Relaxed structures from a DFT study of N2O adsorbed on bare C54-TiSi2(001)

They can include metastable forms and reference structures, such as a clean host or a free molecule. Learned potentials proposed many of the starting structures, and made any amorphous part.

A slab (N2OSi64Ti32), relaxed in r2SCAN+rVV10 with the first 48 atoms held:
99
Lattice="12.5473 0 0 -1.763 12.492 0 0 0 23" pbc="T T F"
Si 4.962 0.254 5
Ti 2.242 0.781 5
Si 12.07 1.307 5
Si 9.447 1.816 5
Ti 6.727 2.342 5
Si 4.008 2.869 5
Si 1.384 3.377 5
Ti 11.212 3.904 5
Si 8.493 4.43 5
Si 5.869 4.939 5
Ti 3.15 5.465 5
Si 0.43 5.992 5
Si 10.354 6.5 5
Ti 7.635 7.027 5
Si 4.915 7.553 5
Si 2.292 8.062 5
Ti -0.428 8.588 5
Si 9.4 9.115 5
Si 6.776 9.623 5
Ti 4.057 10.15 5
Si 1.337 10.676 5
Si -1.286 11.184 5
Ti 8.542 11.711 5
Si 5.822 12.238 5
Ti 0 0 7.127
Si 9.828 0.527 7.127
Si 7.204 1.035 7.127
Ti 4.485 1.562 7.127
Si 1.765 2.088 7.127
Si 11.689 2.596 7.127
Ti 8.97 3.123 7.127
Si 6.25 3.65 7.127
Si 3.627 4.158 7.127
Ti 0.907 4.684 7.127
Si 10.735 5.211 7.127
Si 8.112 5.719 7.127
Ti 5.392 6.246 7.127
Si 2.673 6.773 7.127
Si 0.049 7.281 7.127
Ti 9.877 7.808 7.127
Si 7.157 8.334 7.127
Si 4.534 8.842 7.127
Ti 1.815 9.369 7.127
Si -0.905 9.896 7.127
Si 9.019 10.404 7.127
Ti 6.299 10.931 7.127
Si 3.58 11.457 7.127
Si 0.956 11.965 7.127
Si 0.922 1.065 9.246
Ti 2.692 3.113 9.246
Si 8.971 6.765 9.249
Si 3.51 0.57 9.307
Ti 10.745 1.573 9.253
Si 8 2.125 9.306
Si -0.018 3.617 9.252
Si 9.945 4.123 9.311
Ti 7.217 4.697 9.275
Si 4.472 5.17 9.279
Si 1.88 5.65 9.283
Ti -0.868 6.245 9.319
Si 6.325 7.261 9.256
Ti 3.613 7.781 9.318
Si 0.9 8.315 9.261
Si 10.794 8.857 9.254
Ti 8.082 9.4 9.331
Si 5.366 9.912 9.267
Si 2.73 10.399 9.259
Ti 0.019 10.929 9.323
Si 9.827 11.523 9.276
Si 7.21 12.002 9.259
Ti 4.481 12.479 9.282
Si 5.428 2.584 9.352
Si 6.814 6.133 11.348
Si -0.561 12.371 11.343
Si 11.18 0.306 11.433
Ti 8.382 0.823 11.435
Ti 0.437 2.326 11.432
Si 2.212 4.334 11.443
Si -0.302 4.795 11.358
Ti 9.628 5.561 11.397
Si 4.196 6.384 11.38
Ti 1.387 6.956 11.361
Si 11.209 7.767 11.407
Si 8.664 7.96 11.363
Ti 5.863 8.581 11.356
Si 3.065 9.211 11.371
Si 0.517 9.416 11.417
Ti 10.318 10.211 11.352
Si 7.532 10.86 11.379
Si 4.91 11.04 11.376
Ti 2.086 11.64 11.389
Si 5.444 1.094 11.476
Si 3.101 1.924 11.491
Si 8.113 3.593 11.455
Si 10.366 2.683 11.555
Ti 5.026 3.9 11.587
N 6.804 1.606 12.482
N 6.752 3.021 12.457
O 5.865 3.666 13.301

A slab (N2OSi64Ti32), relaxed in r2SCAN+rVV10 with the first 48 atoms held:
99
Lattice="12.5473 0 0 -1.763 12.492 0 0 0 23" pbc="T T F"
Si 4.962 0.254 5
Ti 2.242 0.781 5
Si 12.07 1.307 5
Si 9.447 1.816 5
Ti 6.727 2.342 5
Si 4.008 2.869 5
Si 1.384 3.377 5
Ti 11.212 3.904 5
Si 8.493 4.43 5
Si 5.869 4.939 5
Ti 3.15 5.465 5
Si 0.43 5.992 5
Si 10.354 6.5 5
Ti 7.635 7.027 5
Si 4.915 7.553 5
Si 2.292 8.062 5
Ti -0.428 8.588 5
Si 9.4 9.115 5
Si 6.776 9.623 5
Ti 4.057 10.15 5
Si 1.337 10.676 5
Si -1.286 11.184 5
Ti 8.542 11.711 5
Si 5.822 12.238 5
Ti 0 0 7.127
Si 9.828 0.527 7.127
Si 7.204 1.035 7.127
Ti 4.485 1.562 7.127
Si 1.765 2.088 7.127
Si 11.689 2.596 7.127
Ti 8.97 3.123 7.127
Si 6.25 3.65 7.127
Si 3.627 4.158 7.127
Ti 0.907 4.684 7.127
Si 10.735 5.211 7.127
Si 8.112 5.719 7.127
Ti 5.392 6.246 7.127
Si 2.673 6.773 7.127
Si 0.049 7.281 7.127
Ti 9.877 7.808 7.127
Si 7.157 8.334 7.127
Si 4.534 8.842 7.127
Ti 1.815 9.369 7.127
Si -0.905 9.896 7.127
Si 9.019 10.404 7.127
Ti 6.299 10.931 7.127
Si 3.58 11.457 7.127
Si 0.956 11.965 7.127
Si 3.568 0.513 9.236
Si 1.824 5.72 9.245
Ti 11.648 6.26 9.239
Si 0.882 8.334 9.246
Ti 8.087 9.37 9.249
Si 2.748 10.402 9.248
Ti 4.52 12.482 9.239
Si 0.919 1.068 9.282
Ti 10.757 1.565 9.342
Si 8.052 2.062 9.265
Si 5.432 2.561 9.325
Ti 2.703 3.128 9.339
Si -0.031 3.704 9.33
Si 9.875 4.186 9.262
Ti 7.189 4.687 9.344
Si 4.488 5.168 9.286
Si 8.923 6.816 9.292
Si 6.304 7.311 9.262
Ti 3.607 7.802 9.311
Si 10.805 8.817 9.289
Si 5.368 9.924 9.291
Ti 0.021 10.935 9.316
Si 9.867 11.431 9.264
Si 7.25 11.923 9.293
Si 11.302 0.062 11.396
Ti 8.575 0.745 11.397
Si 3.257 1.658 11.436
Si 10.273 3.073 11.381
Si 7.676 3.17 11.382
Si -0.444 5.105 11.448
Ti 9.362 5.5 11.391
Si 6.615 6.181 11.382
Si 4.041 6.319 11.379
Ti 1.374 7.032 11.354
Si 11.204 7.494 11.414
Ti 5.783 8.62 11.41
Si 3.078 9.236 11.361
Si 0.548 9.495 11.367
Ti 10.392 10.121 11.408
Si 4.97 11.255 11.416
Ti 2.253 11.695 11.364
Si -0.445 12.406 11.389
Si 5.816 1.155 11.45
Ti 0.475 2.407 11.521
Si 2.053 4.553 11.493
Si 8.529 8.161 11.453
Si 7.646 10.577 11.453
Ti 4.888 3.808 11.576
N 1.863 3.268 12.779
N 3.07 2.648 12.992
O 4.133 3.559 13.287

A slab (N2OSi64Ti32), relaxed in r2SCAN+rVV10 with the first 48 atoms held:
99
Lattice="12.5473 0 0 -1.763 12.492 0 0 0 23" pbc="T T F"
Si 4.962 0.254 5
Ti 2.242 0.781 5
Si 12.07 1.307 5
Si 9.447 1.816 5
Ti 6.727 2.342 5
Si 4.008 2.869 5
Si 1.384 3.377 5
Ti 11.212 3.904 5
Si 8.493 4.43 5
Si 5.869 4.939 5
Ti 3.15 5.465 5
Si 0.43 5.992 5
Si 10.354 6.5 5
Ti 7.635 7.027 5
Si 4.915 7.553 5
Si 2.292 8.062 5
Ti -0.428 8.588 5
Si 9.4 9.115 5
Si 6.776 9.623 5
Ti 4.057 10.15 5
Si 1.337 10.676 5
Si -1.286 11.184 5
Ti 8.542 11.711 5
Si 5.822 12.238 5
Ti 0 0 7.127
Si 9.828 0.527 7.127
Si 7.204 1.035 7.127
Ti 4.485 1.562 7.127
Si 1.765 2.088 7.127
Si 11.689 2.596 7.127
Ti 8.97 3.123 7.127
Si 6.25 3.65 7.127
Si 3.627 4.158 7.127
Ti 0.907 4.684 7.127
Si 10.735 5.211 7.127
Si 8.112 5.719 7.127
Ti 5.392 6.246 7.127
Si 2.673 6.773 7.127
Si 0.049 7.281 7.127
Ti 9.877 7.808 7.127
Si 7.157 8.334 7.127
Si 4.534 8.842 7.127
Ti 1.815 9.369 7.127
Si -0.905 9.896 7.127
Si 9.019 10.404 7.127
Ti 6.299 10.931 7.127
Si 3.58 11.457 7.127
Si 0.956 11.965 7.127
Si 9.877 4.213 9.247
Ti 11.66 6.249 9.238
Ti 8.087 9.368 9.236
Si 9.872 11.396 9.247
Ti 6.25 0.013 9.299
Si 3.545 0.554 9.288
Si 0.891 1.022 9.272
Ti 10.764 1.565 9.325
Si 8.078 2.08 9.257
Si 5.41 2.575 9.305
Ti 2.71 3.11 9.315
Si -0.04 3.71 9.289
Ti 7.194 4.699 9.323
Si 4.492 5.184 9.274
Si 1.851 5.675 9.281
Si 8.928 6.827 9.271
Si 6.296 7.32 9.26
Si 0.903 8.301 9.257
Si 10.823 8.791 9.274
Si 5.351 9.956 9.295
Si 2.72 10.422 9.277
Ti 0.016 10.904 9.298
Si 7.259 11.908 9.284
Ti 3.606 7.805 9.358
Ti 8.78 0.812 11.37
Si 6.292 1.326 11.438
Ti 0.216 2.302 11.365
Si 10.271 3.157 11.405
Si 7.836 3.258 11.367
Si 2.045 4.397 11.405
Ti 9.345 5.552 11.376
Si 6.64 6.194 11.372
Si 4.1 6.286 11.401
Ti 1.406 6.986 11.393
Si 11.248 7.452 11.438
Si 8.504 8.174 11.443
Ti 5.784 8.639 11.389
Si 3.076 9.321 11.409
Si 0.566 9.445 11.367
Ti 10.414 10.07 11.389
Si 5.157 11.282 11.446
Ti 2.201 11.793 11.431
Si -0.579 12.31 11.397
Si 9.53 12.481 11.389
Si 2.724 1.715 11.454
Ti 5.013 3.818 11.503
Si -0.519 5.079 11.472
Si 7.708 10.545 11.46
N 3.922 1.058 12.566
N 5.073 1.825 12.618
O 4.991 3.059 13.258

A slab (N2OSi64Ti32), relaxed in r2SCAN+rVV10 with the first 48 atoms held:
99
Lattice="12.5473 0 0 -1.763 12.492 0 0 0 23" pbc="T T F"
Si 4.962 0.254 5
Ti 2.242 0.781 5
Si 12.07 1.307 5
Si 9.447 1.816 5
Ti 6.727 2.342 5
Si 4.008 2.869 5
Si 1.384 3.377 5
Ti 11.212 3.904 5
Si 8.493 4.43 5
Si 5.869 4.939 5
Ti 3.15 5.465 5
Si 0.43 5.992 5
Si 10.354 6.5 5
Ti 7.635 7.027 5
Si 4.915 7.553 5
Si 2.292 8.062 5
Ti -0.428 8.588 5
Si 9.4 9.115 5
Si 6.776 9.623 5
Ti 4.057 10.15 5
Si 1.337 10.676 5
Si -1.286 11.184 5
Ti 8.542 11.711 5
Si 5.822 12.238 5
Ti 0 0 7.127
Si 9.828 0.527 7.127
Si 7.204 1.035 7.127
Ti 4.485 1.562 7.127
Si 1.765 2.088 7.127
Si 11.689 2.596 7.127
Ti 8.97 3.123 7.127
Si 6.25 3.65 7.127
Si 3.627 4.158 7.127
Ti 0.907 4.684 7.127
Si 10.735 5.211 7.127
Si 8.112 5.719 7.127
Ti 5.392 6.246 7.127
Si 2.673 6.773 7.127
Si 0.049 7.281 7.127
Ti 9.877 7.808 7.127
Si 7.157 8.334 7.127
Si 4.534 8.842 7.127
Ti 1.815 9.369 7.127
Si -0.905 9.896 7.127
Si 9.019 10.404 7.127
Ti 6.299 10.931 7.127
Si 3.58 11.457 7.127
Si 0.956 11.965 7.127
Si 3.716 0.456 9.201
Si 8.017 2.125 9.233
Si 9.875 4.186 9.237
Ti 11.656 6.238 9.236
Ti 3.607 7.802 9.236
Ti 6.294 0.007 9.332
Si 0.785 1.122 9.251
Ti 10.718 1.584 9.31
Si 5.388 2.621 9.31
Si -0.042 3.699 9.319
Ti 7.141 4.704 9.307
Si 4.418 5.254 9.302
Si 1.839 5.72 9.254
Si 8.931 6.763 9.258
Si 6.323 7.306 9.267
Si 0.87 8.346 9.266
Si 10.827 8.788 9.295
Ti 8.132 9.364 9.312
Si 5.394 9.868 9.256
Si 2.766 10.317 9.27
Ti 0.039 10.944 9.348
Si 7.249 11.938 9.255
Ti 2.696 3.11 9.371
Si 9.933 11.469 9.362
Si 2.296 0.697 11.019
Ti 8.438 0.768 11.298
Si 10.055 2.999 11.319
Si 5.11 11.061 11.348
Si 11.039 0.125 11.448
Si 7.523 3.186 11.374
Ti 4.949 4.017 11.437
Si 1.966 4.591 11.395
Ti 9.331 5.428 11.394
Si 6.646 6.148 11.376
Ti 1.291 7.033 11.403
Si 11.167 7.421 11.419
Si 8.601 7.916 11.39
Ti 5.875 8.614 11.42
Si 3.124 8.98 11.444
Si 0.528 9.53 11.369
Ti 10.242 10 11.423
Si 7.572 10.779 11.439
Ti 2.458 11.589 11.378
Si 5.554 1.462 11.45
Ti 0.325 2.311 11.512
Si -0.56 5.008 11.48
Si 3.993 6.629 11.463
Si 2.924 2.655 12.203
O 12.051 0.89 12.511
N 10.416 10.268 13.54
N 10.523 10.454 14.625

A slab (N2OSi64Ti32), relaxed in r2SCAN+rVV10 with the first 48 atoms held:
99
Lattice="12.5473 0 0 -1.763 12.492 0 0 0 23" pbc="T T F"
Si 4.962 0.254 5
Ti 2.242 0.781 5
Si 12.07 1.307 5
Si 9.447 1.816 5
Ti 6.727 2.342 5
Si 4.008 2.869 5
Si 1.384 3.377 5
Ti 11.212 3.904 5
Si 8.493 4.43 5
Si 5.869 4.939 5
Ti 3.15 5.465 5
Si 0.43 5.992 5
Si 10.354 6.5 5
Ti 7.635 7.027 5
Si 4.915 7.553 5
Si 2.292 8.062 5
Ti -0.428 8.588 5
Si 9.4 9.115 5
Si 6.776 9.623 5
Ti 4.057 10.15 5
Si 1.337 10.676 5
Si -1.286 11.184 5
Ti 8.542 11.711 5
Si 5.822 12.238 5
Ti 0 0 7.127
Si 9.828 0.527 7.127
Si 7.204 1.035 7.127
Ti 4.485 1.562 7.127
Si 1.765 2.088 7.127
Si 11.689 2.596 7.127
Ti 8.97 3.123 7.127
Si 6.25 3.65 7.127
Si 3.627 4.158 7.127
Ti 0.907 4.684 7.127
Si 10.735 5.211 7.127
Si 8.112 5.719 7.127
Ti 5.392 6.246 7.127
Si 2.673 6.773 7.127
Si 0.049 7.281 7.127
Ti 9.877 7.808 7.127
Si 7.157 8.334 7.127
Si 4.534 8.842 7.127
Ti 1.815 9.369 7.127
Si -0.905 9.896 7.127
Si 9.019 10.404 7.127
Ti 6.299 10.931 7.127
Si 3.58 11.457 7.127
Si 0.956 11.965 7.127
Si 9.867 4.194 9.229
Ti -0.878 6.26 9.228
Si 0.888 8.316 9.249
Si 2.739 10.419 9.245
Si 3.546 0.534 9.259
Si 0.922 1.047 9.283
Ti 10.783 1.576 9.342
Si 8.059 2.059 9.265
Si 5.442 2.536 9.291
Ti 2.694 3.127 9.305
Si -0.029 3.704 9.293
Ti 7.175 4.673 9.332
Si 4.482 5.181 9.262
Si 1.847 5.722 9.258
Si 8.938 6.802 9.265
Si 6.306 7.303 9.268
Ti 3.609 7.8 9.333
Si 10.815 8.803 9.284
Ti 8.094 9.356 9.266
Si 5.361 9.938 9.311
Ti 0.01 10.939 9.335
Si 9.835 11.455 9.298
Si 7.242 11.939 9.339
Ti 4.511 12.483 9.254
Si 10.36 3.135 11.314
Si 5.77 1.209 11.443
Si 3.203 1.707 11.371
Ti 0.447 2.41 11.407
Si 7.785 3.239 11.389
Ti 4.982 3.845 11.375
Si 2.149 4.528 11.379
Ti 9.371 5.486 11.382
Si 6.666 6.146 11.386
Si 4.127 6.285 11.4
Ti 1.424 7.035 11.393
Si 11.233 7.446 11.437
Si 8.583 8.001 11.434
Ti 5.799 8.614 11.406
Si 3.097 9.296 11.351
Si 0.551 9.46 11.359
Ti 10.373 10.11 11.387
Ti 2.197 11.694 11.39
Si -0.503 12.408 11.436
Si 11.303 0.126 11.549
Ti 8.589 0.785 11.474
Si -0.447 5.099 11.459
Si 5.001 11.269 11.457
Si 7.819 10.234 11.662
O 10.055 0.462 12.611
N 0.267 2.399 13.53
N 0.148 2.379 14.632

A slab (N2OSi64Ti32), relaxed in rev-vdW-DF2 with the first 48 atoms held:
99
Lattice="12.6175 0 0 -1.7729 12.5619 0 0 0 23.1288" pbc="T T F"
Si 4.99 0.255 5.028
Ti 2.255 0.785 5.028
Si 12.138 1.314 5.028
Si 9.5 1.826 5.028
Ti 6.765 2.355 5.028
Si 4.03 2.885 5.028
Si 1.392 3.396 5.028
Ti 11.275 3.926 5.028
Si 8.541 4.455 5.028
Si 5.902 4.967 5.028
Ti 3.168 5.496 5.028
Si 0.432 6.026 5.028
Si 10.412 6.536 5.028
Ti 7.678 7.066 5.028
Si 4.942 7.595 5.028
Si 2.305 8.107 5.028
Ti -0.43 8.636 5.028
Si 9.453 9.166 5.028
Si 6.814 9.677 5.028
Ti 4.08 10.207 5.028
Si 1.344 10.736 5.028
Si -1.293 11.247 5.028
Ti 8.59 11.777 5.028
Si 5.855 12.306 5.028
Ti 0 0 7.167
Si 9.883 0.53 7.167
Si 7.244 1.041 7.167
Ti 4.51 1.571 7.167
Si 1.775 2.1 7.167
Si 11.755 2.611 7.167
Ti 9.02 3.141 7.167
Si 6.285 3.67 7.167
Si 3.647 4.181 7.167
Ti 0.912 4.71 7.167
Si 10.795 5.24 7.167
Si 8.157 5.751 7.167
Ti 5.422 6.281 7.167
Si 2.688 6.811 7.167
Si 0.049 7.322 7.167
Ti 9.932 7.852 7.167
Si 7.197 8.381 7.167
Si 4.559 8.892 7.167
Ti 1.825 9.421 7.167
Si -0.91 9.951 7.167
Si 9.069 10.462 7.167
Ti 6.334 10.992 7.167
Si 3.6 11.521 7.167
Si 0.961 12.032 7.167
Si 0.918 1.063 9.301
Ti 10.805 1.58 9.308
Ti 2.705 3.133 9.3
Si -0.012 3.644 9.308
Ti 7.256 4.722 9.329
Si 4.502 5.204 9.334
Si 1.878 5.692 9.327
Si 9.027 6.808 9.299
Si 6.352 7.298 9.305
Si 0.913 8.365 9.311
Si 10.848 8.907 9.304
Si 5.402 9.969 9.318
Si 2.739 10.457 9.308
Si 9.89 11.58 9.321
Si 7.245 12.059 9.315
Ti 4.511 12.546 9.33
Si 3.534 0.571 9.352
Si 8.05 2.137 9.357
Si 5.456 2.595 9.405
Si 10 4.149 9.356
Ti -0.876 6.284 9.365
Ti 3.634 7.826 9.367
Ti 8.126 9.449 9.375
Ti 0.021 10.989 9.368
Si -0.33 4.831 11.432
Ti 9.679 5.603 11.442
Si 6.83 6.159 11.417
Si 4.203 6.425 11.45
Ti 1.394 7.006 11.416
Si 8.698 8.014 11.428
Ti 5.893 8.626 11.409
Si 3.092 9.258 11.434
Ti 10.372 10.26 11.411
Ti 2.099 11.699 11.439
Si -0.548 12.426 11.417
Si 11.251 0.285 11.493
Ti 8.437 0.823 11.485
Si 5.479 1.085 11.532
Ti 0.441 2.34 11.478
Si 8.185 3.608 11.517
Si 2.205 4.391 11.496
Si 11.276 7.801 11.47
Si 0.512 9.485 11.479
Si 7.586 10.896 11.45
Si 4.955 11.112 11.451
Si 3.118 1.916 11.551
Si 10.44 2.669 11.649
Ti 5.046 3.917 11.635
N 6.854 1.62 12.526
N 6.789 3.035 12.499
O 5.894 3.681 13.355

A slab (N2OSi64Ti32), relaxed in vdW-DF2 with the first 48 atoms held:
99
Lattice="12.8861 0 0 -1.8106 12.8293 0 0 0 23.621" pbc="T T F"
Si 5.096 0.261 5.135
Ti 2.303 0.802 5.135
Si 12.396 1.342 5.135
Si 9.702 1.865 5.135
Ti 6.909 2.405 5.135
Si 4.116 2.946 5.135
Si 1.421 3.468 5.135
Ti 11.515 4.009 5.135
Si 8.722 4.55 5.135
Si 6.028 5.072 5.135
Ti 3.235 5.613 5.135
Si 0.442 6.154 5.135
Si 10.634 6.676 5.135
Ti 7.841 7.217 5.135
Si 5.048 7.757 5.135
Si 2.354 8.28 5.135
Ti -0.44 8.82 5.135
Si 9.654 9.361 5.135
Si 6.959 9.883 5.135
Ti 4.166 10.424 5.135
Si 1.373 10.964 5.135
Si -1.321 11.486 5.135
Ti 8.773 12.027 5.135
Si 5.979 12.568 5.135
Ti 0 0 7.319
Si 10.093 0.541 7.319
Si 7.399 1.063 7.319
Ti 4.606 1.604 7.319
Si 1.813 2.144 7.319
Si 12.005 2.666 7.319
Ti 9.212 3.207 7.319
Si 6.419 3.749 7.319
Si 3.725 4.27 7.319
Ti 0.931 4.811 7.319
Si 11.025 5.352 7.319
Si 8.331 5.873 7.319
Ti 5.538 6.415 7.319
Si 2.745 6.956 7.319
Si 0.05 7.478 7.319
Ti 10.144 8.019 7.319
Si 7.35 8.559 7.319
Si 4.656 9.081 7.319
Ti 1.864 9.622 7.319
Si -0.929 10.163 7.319
Si 9.262 10.685 7.319
Ti 6.469 11.226 7.319
Si 3.677 11.766 7.319
Si 0.982 12.288 7.319
Si 3.597 0.577 9.497
Si 0.941 1.08 9.515
Ti 2.748 3.208 9.53
Si -0.038 3.732 9.533
Si 10.23 4.261 9.481
Ti 7.429 4.819 9.526
Si 4.6 5.31 9.532
Si 1.948 5.792 9.491
Si 9.24 6.942 9.467
Si 6.473 7.441 9.465
Si 0.944 8.559 9.49
Si 11.088 9.07 9.477
Si 5.519 10.2 9.483
Si 2.783 10.696 9.472
Si 10.088 11.835 9.483
Si 7.401 12.297 9.509
Ti 4.592 12.822 9.532
Ti 11.041 1.608 9.557
Si 8.212 2.194 9.581
Si 5.588 2.65 9.613
Ti -0.866 6.424 9.554
Ti 3.715 8.003 9.569
Ti 8.308 9.633 9.558
Ti 0.008 11.213 9.565
Ti 6.01 8.811 11.549
Ti 9.884 5.7 11.597
Si 6.99 6.362 11.608
Ti 1.481 7.182 11.559
Si 8.907 8.114 11.648
Si 3.145 9.555 11.646
Ti 10.562 10.424 11.551
Ti 2.126 11.962 11.597
Si 11.557 0.093 11.736
Ti 8.598 0.771 11.718
Ti 0.434 2.384 11.689
Si -0.361 4.934 11.701
Si 4.375 6.542 11.674
Si 11.525 7.991 11.698
Si 0.543 9.63 11.722
Si 7.68 11.095 11.661
Si 5.095 11.296 11.675
Si -0.554 12.697 11.666
Si 5.36 1.232 11.819
Si 8.646 3.512 11.769
Si 2.166 4.621 11.787
Ti 5.217 4.042 11.889
Si 3.1 2.443 12.147
Si 10.73 2.235 12.372
N 6.925 1.644 12.627
N 7.042 3.065 12.587
O 6.228 3.82 13.543

A slab (N2OSi64Ti32), relaxed in optB88-vdW with the first 48 atoms held:
99
Lattice="12.6778 0 0 -1.7814 12.6219 0 0 0 23.2392" pbc="T T F"
Si 5.014 0.257 5.052
Ti 2.265 0.789 5.052
Si 12.195 1.321 5.052
Si 9.545 1.835 5.052
Ti 6.797 2.366 5.052
Si 4.05 2.899 5.052
Si 1.398 3.412 5.052
Ti 11.329 3.945 5.052
Si 8.581 4.476 5.052
Si 5.93 4.99 5.052
Ti 3.183 5.522 5.052
Si 0.434 6.054 5.052
Si 10.462 6.568 5.052
Ti 7.714 7.1 5.052
Si 4.966 7.632 5.052
Si 2.316 8.146 5.052
Ti -0.433 8.677 5.052
Si 9.498 9.21 5.052
Si 6.847 9.723 5.052
Ti 4.099 10.256 5.052
Si 1.351 10.787 5.052
Si -1.299 11.3 5.052
Ti 8.631 11.833 5.052
Si 5.883 12.365 5.052
Ti 0 0 7.201
Si 9.93 0.532 7.201
Si 7.279 1.046 7.201
Ti 4.532 1.578 7.201
Si 1.783 2.11 7.201
Si 11.811 2.623 7.201
Ti 9.063 3.156 7.201
Si 6.315 3.688 7.201
Si 3.665 4.201 7.201
Ti 0.916 4.733 7.201
Si 10.847 5.265 7.201
Si 8.196 5.779 7.201
Ti 5.448 6.311 7.201
Si 2.701 6.843 7.201
Si 0.049 7.357 7.201
Ti 9.98 7.889 7.201
Si 7.231 8.421 7.201
Si 4.581 8.934 7.201
Ti 1.834 9.466 7.201
Si -0.914 9.999 7.201
Si 9.113 10.512 7.201
Ti 6.364 11.045 7.201
Si 3.617 11.576 7.201
Si 0.966 12.089 7.201
Si 0.92 1.073 9.341
Ti 2.715 3.152 9.335
Si 9.082 6.831 9.332
Si 6.38 7.327 9.336
Si 0.926 8.404 9.35
Si 10.903 8.941 9.342
Si 2.745 10.514 9.341
Si 3.541 0.592 9.397
Ti 10.858 1.584 9.363
Si 8.083 2.149 9.407
Si 5.492 2.606 9.45
Si -0.022 3.663 9.355
Si 10.056 4.172 9.381
Ti 7.302 4.741 9.373
Si 4.528 5.223 9.372
Si 1.897 5.706 9.361
Ti -0.87 6.315 9.411
Ti 3.653 7.864 9.418
Ti 8.169 9.49 9.421
Si 5.43 10.02 9.352
Ti 0.02 11.041 9.42
Si 9.938 11.638 9.351
Si 7.279 12.114 9.352
Ti 4.524 12.606 9.377
Si 6.856 6.201 11.448
Ti 1.432 7.032 11.435
Ti 5.923 8.663 11.429
Ti 10.422 10.3 11.428
Si 11.319 0.228 11.548
Ti 8.465 0.806 11.528
Ti 0.421 2.349 11.517
Si -0.312 4.86 11.488
Ti 9.73 5.619 11.467
Si 4.246 6.437 11.491
Si 11.326 7.851 11.524
Si 8.745 8.02 11.471
Si 3.108 9.344 11.477
Si 0.537 9.495 11.535
Si 7.607 10.951 11.49
Si 4.996 11.146 11.497
Ti 2.099 11.763 11.465
Si -0.545 12.506 11.461
Si 5.448 1.116 11.591
Si 8.307 3.573 11.567
Si 2.211 4.394 11.568
Si 3.12 2.03 11.652
Ti 5.085 3.944 11.688
Si 10.499 2.515 11.823
N 6.864 1.622 12.541
N 6.848 3.042 12.499
O 5.985 3.721 13.382

The free adsorbate (N2O), relaxed in optB88-vdW:
3
N2O
N 1.147 -0.098 0.064
N 0.019 -0.002 0.001
O -1.166 0.1 -0.065

A slab (N2OSi64Ti32), relaxed in rev-vdW-DF2 with the first 48 atoms held:
99
Lattice="12.6175 0 0 -1.7729 12.5619 0 0 0 23.1288" pbc="T T F"
Si 4.99 0.255 5.028
Ti 2.255 0.785 5.028
Si 12.138 1.314 5.028
Si 9.5 1.826 5.028
Ti 6.765 2.355 5.028
Si 4.03 2.885 5.028
Si 1.392 3.396 5.028
Ti 11.275 3.926 5.028
Si 8.541 4.455 5.028
Si 5.902 4.967 5.028
Ti 3.168 5.496 5.028
Si 0.432 6.026 5.028
Si 10.412 6.536 5.028
Ti 7.678 7.066 5.028
Si 4.942 7.595 5.028
Si 2.305 8.107 5.028
Ti -0.43 8.636 5.028
Si 9.453 9.166 5.028
Si 6.814 9.677 5.028
Ti 4.08 10.207 5.028
Si 1.344 10.736 5.028
Si -1.293 11.247 5.028
Ti 8.59 11.777 5.028
Si 5.855 12.306 5.028
Ti 0 0 7.167
Si 9.883 0.53 7.167
Si 7.244 1.041 7.167
Ti 4.51 1.571 7.167
Si 1.775 2.1 7.167
Si 11.755 2.611 7.167
Ti 9.02 3.141 7.167
Si 6.285 3.67 7.167
Si 3.647 4.181 7.167
Ti 0.912 4.71 7.167
Si 10.795 5.24 7.167
Si 8.157 5.751 7.167
Ti 5.422 6.281 7.167
Si 2.688 6.811 7.167
Si 0.049 7.322 7.167
Ti 9.932 7.852 7.167
Si 7.197 8.381 7.167
Si 4.559 8.892 7.167
Ti 1.825 9.421 7.167
Si -0.91 9.951 7.167
Si 9.069 10.462 7.167
Ti 6.334 10.992 7.167
Si 3.6 11.521 7.167
Si 0.961 12.032 7.167
Si 3.576 0.542 9.301
Si 0.917 1.038 9.338
Si 8.103 2.083 9.323
Si 5.453 2.592 9.318
Si -0.019 3.721 9.344
Si 9.915 4.207 9.281
Si 4.498 5.236 9.31
Si 1.841 5.767 9.31
Ti -0.885 6.294 9.284
Si 8.995 6.834 9.314
Si 6.352 7.325 9.317
Si 0.897 8.373 9.307
Si 10.876 8.854 9.332
Ti 8.149 9.401 9.32
Si 5.414 9.956 9.333
Si 2.756 10.465 9.3
Si 9.9 11.51 9.344
Ti 10.839 1.578 9.393
Ti 2.702 3.15 9.364
Ti 7.219 4.698 9.365
Ti 3.627 7.85 9.371
Ti 0.019 10.999 9.373
Si 7.28 11.995 9.384
Ti 4.529 12.556 9.355
Si 3.184 1.69 11.439
Si 10.449 3.146 11.386
Ti 4.962 3.913 11.426
Si 2.163 4.573 11.443
Ti 9.43 5.504 11.432
Si 6.703 6.115 11.443
Si 3.156 9.342 11.436
Si 0.569 9.563 11.432
Ti 10.431 10.168 11.445
Ti 2.259 11.777 11.416
Ti 8.635 0.788 11.524
Si 5.766 1.411 11.456
Ti 0.466 2.408 11.459
Si 7.816 3.275 11.469
Si -0.436 5.12 11.53
Si 4.133 6.388 11.457
Ti 1.41 7.089 11.451
Si 11.282 7.503 11.499
Si 8.643 8.023 11.503
Ti 5.856 8.622 11.456
Si 5.219 11.192 11.455
Si -0.482 12.424 11.507
Si 11.379 0.144 11.608
Si 7.879 10.265 11.748
O 10.091 0.466 12.663
N 0.306 2.398 13.57
N 0.201 2.382 14.684
